Relaxed structures: Sc3Ir3BGe2

One point defect at a time was put into Sc3Ir3BGe2: B-on-Ge antisite; Ge-on-Ir antisite; B interstitial. The perfect cell has 27 atoms. Its lattice was held, and the atoms relaxed.

Sc3Ir3BGe2 (P31m), relaxed in r2SCAN (VASP):
{"group": "P31m", "cell": {"a": 6.652, "c": 3.566}, "sites": [["B", "1a", 0, 0, 0.0001], ["Ge", "2b", "1/3", "2/3", 0.5003], ["Ir", "3c", 0, 0.7666, 0.4998], ["Sc", "3c", 0, 0.3912, 0]]}

Sc3Ir3BGe2 (P31m), relaxed in PBEsol (VASP):
{"group": "P31m", "cell": {"a": 6.621, "c": 3.518}, "sites": [["B", "1a", 0, 0, 0], ["Ge", "2b", "1/3", "2/3", 0.4997], ["Ir", "3c", 0, 0.2332, 0.5003], ["Sc", "3c", 0, 0.6082, 0.9999]]}

A neutral B-on-Ge antisite in Sc3Ir3BGe2 (P31m), 27-atom cell, relaxed in r2SCAN (VASP):
{"group": "R3", "cell": {"a": 11.521, "c": 10.698}, "sites": [["B", "3a", 0, 0, 0.167], ["B", "9b", 0.0003, 0.6696, 0.001], ["Ge", "3a", 0, 0, 0.5], ["Ge", "3a", 0, 0, 0.833], ["Ge", "9b", 0.0008, 0.3374, 0.1667], ["Ir", "9b", 0.0743, 0.8189, 0.5003], ["Ir", "9b", 0.0759, 0.5867, 0.5023], ["Ir", "9b", 0.0769, 0.8284, 0.1638], ["Sc", "9b", 0.1931, 0.0686, 0.3245], ["Sc", "9b", 0.1934, 0.0665, 0.0083], ["Sc", "9b", 0.2041, 0.0757, 0.6665]]}

A neutral B-on-Ge antisite in Sc3Ir3BGe2 (P31m), 27-atom cell, relaxed in PBEsol (VASP):
{"group": "R3", "cell": {"a": 11.468, "c": 10.555}, "sites": [["B", "3a", 0, 0, 0.5], ["B", "9b", 0.001, 0.6696, 0.334], ["Ge", "3a", 0, 0, 0.1659], ["Ge", "3a", 0, 0, 0.834], ["Ge", "9b", 0.0008, 0.3371, 0.5], ["Ir", "9b", 0.0743, 0.8188, 0.8341], ["Ir", "9b", 0.0759, 0.5868, 0.8348], ["Ir", "9b", 0.0765, 0.8283, 0.4976], ["Sc", "9b", 0.1929, 0.068, 0.6583], ["Sc", "9b", 0.1933, 0.0665, 0.3412], ["Sc", "9b", 0.2042, 0.0752, 0.9999]]}

A neutral Ge-on-Ir antisite in Sc3Ir3BGe2 (P31m), 27-atom cell, relaxed in r2SCAN (VASP):
27
Lattice="6.6517 0 3.566 -3.3259 5.7606 3.566 -3.3259 -5.7606 3.566" pbc="T T T"
B 0.034 0 0.291
Ir 0.815 -1.393 1.854
Ir -1.592 0 1.873
Ir 0.815 1.393 1.854
B 0.042 0 3.423
Sc -1.316 -2.318 3.529
Sc 2.741 0 3.55
Sc -1.316 2.318 3.529
Ir -1.642 0 4.957
Ir 0.779 -1.367 5.055
Ir 0.779 1.367 5.055
Ge -3.32 -1.866 5.337
Ge -3.32 1.866 5.337
Ge 0.028 -3.771 5.361
Ge 3.239 -1.896 5.445
Ge 3.239 1.896 5.445
Ge 0.028 3.771 5.361
B -0.159 0 6.364
Sc -1.179 -2.132 7.12
Sc -1.179 2.132 7.12
Sc -3.916 0 7.218
Sc 2.145 0 7.241
Sc 1.94 -3.497 7.254
Sc 1.94 3.497 7.254
Ge -1.216 0 8.862
Ir 0.796 -1.423 9.367
Ir 0.796 1.423 9.367

A neutral Ge-on-Ir antisite in Sc3Ir3BGe2 (P31m), 27-atom cell, relaxed in PBEsol (VASP):
27
Lattice="6.6213 0 3.5184 -3.3106 5.7342 3.5184 -3.3106 -5.7342 3.5184" pbc="T T T"
B 0.023 0 0.273
Ir 0.813 -1.388 1.822
Ir 0.813 1.388 1.822
Ir -1.585 0 1.851
B 0.043 0 3.381
Sc -1.309 -2.312 3.48
Sc 2.731 0 3.502
Sc -1.309 2.312 3.48
Ir -1.625 0 4.907
Ir 0.777 -1.357 4.995
Ir 0.777 1.357 4.995
Ge 0.026 -3.753 5.283
Ge -3.301 -1.86 5.258
Ge -3.301 1.86 5.258
Ge 0.026 3.753 5.283
Ge 3.227 -1.887 5.373
Ge 3.227 1.887 5.373
B -0.147 0 6.337
Sc -1.178 -2.13 7.024
Sc -1.178 2.13 7.024
Sc -3.894 0 7.115
Sc 2.169 0 7.135
Sc 1.926 -3.474 7.151
Sc 1.926 3.474 7.151
Ge -1.252 0 8.749
Ir 0.789 -1.411 9.234
Ir 0.789 1.411 9.234

A neutral B interstitial in Sc3Ir3BGe2 (P31m), 27-atom cell, relaxed in r2SCAN (VASP):
28
Lattice="6.6517 0 3.566 -3.3259 5.7606 3.566 -3.3259 -5.7606 3.566" pbc="T T T"
Ir -1.511 -0.058 1.646
Ir 0.817 1.316 1.712
B 0.075 -0.058 3.355
Sc 2.727 -0.058 3.465
Sc -1.319 -2.205 3.563
Sc -1.319 2.089 3.563
Ir 0.837 -1.413 5.032
Ir 0.837 1.296 5.032
Ge 0.027 -3.86 5.326
Ge 0.027 3.743 5.326
Ir -2.509 4.328 5.278
Ge -3.286 -1.948 5.404
Ge 3.354 -1.907 5.369
Ge -3.286 1.831 5.404
Ge 3.354 1.79 5.369
Ir -1.429 -0.058 5.923
Sc 1.989 -3.435 7.139
B 0.407 -0.881 7.058
B 0.407 0.765 7.058
Sc 1.989 3.318 7.139
B 3.306 5.702 7.117
Sc -1.309 -2.465 7.17
Sc -3.983 -0.058 7.196
Sc 2.624 -0.058 7.188
Sc -1.309 2.349 7.17
Ir -1.569 -0.058 9.006
Ir 0.795 -1.47 9.123
Ir 0.795 1.354 9.123

A neutral B interstitial in Sc3Ir3BGe2 (P31m), 27-atom cell, relaxed in PBEsol (VASP):
28
Lattice="6.6213 0 3.5184 -3.3106 5.7342 3.5184 -3.3106 -5.7342 3.5184" pbc="T T T"
Ir -1.504 -0.058 1.627
Ir 0.813 1.31 1.694
B 0.045 -0.058 3.334
Sc 2.717 -0.058 3.416
Sc -1.317 -2.203 3.516
Sc -1.317 2.087 3.516
Ir 0.836 -1.406 4.957
Ir 0.836 1.29 4.957
Ge 0.033 -3.845 5.246
Ge 0.033 3.729 5.246
Ir -2.497 4.308 5.212
Ge -3.27 -1.938 5.337
Ge 3.339 -1.9 5.295
Ge -3.27 1.822 5.337
Ge 3.339 1.784 5.295
Ir -1.415 -0.058 5.828
Sc 1.977 -3.412 7.044
B 0.402 -0.885 6.97
B 0.402 0.77 6.97
Sc 1.977 3.296 7.044
B 3.289 5.676 7.03
Sc -1.298 -2.457 7.067
Sc -3.964 -0.058 7.098
Sc 2.607 -0.058 7.089
Sc -1.298 2.341 7.067
Ir -1.554 -0.058 8.866
Ir 0.793 -1.462 9.014
Ir 0.793 1.346 9.014
